Relaxed crystal structures

LuTa3O9 (Pnma), relaxed in r2SCAN:
{"group": "Pnma", "cell": {"a": 6.365, "b": 7.535, "c": 12.423}, "sites": [["Lu", "4c", 0.4407, 0.25, 0.0349], ["Ta", "4a", 0, 0, 0], ["Ta", "8d", 0.6948, -0.0027, 0.2116], ["O", "8d", 0.0075, 0.9495, 0.1577], ["O", "8d", 0.7016, 0.034, 0.0344], ["O", "8d", 0.3864, 0.0426, 0.1685], ["O", "4c", 0.0774, 0.25, 0.0298], ["O", "4c", 0.6977, 0.25, 0.1904], ["O", "4c", 0.6469, 0.75, 0.163]]}
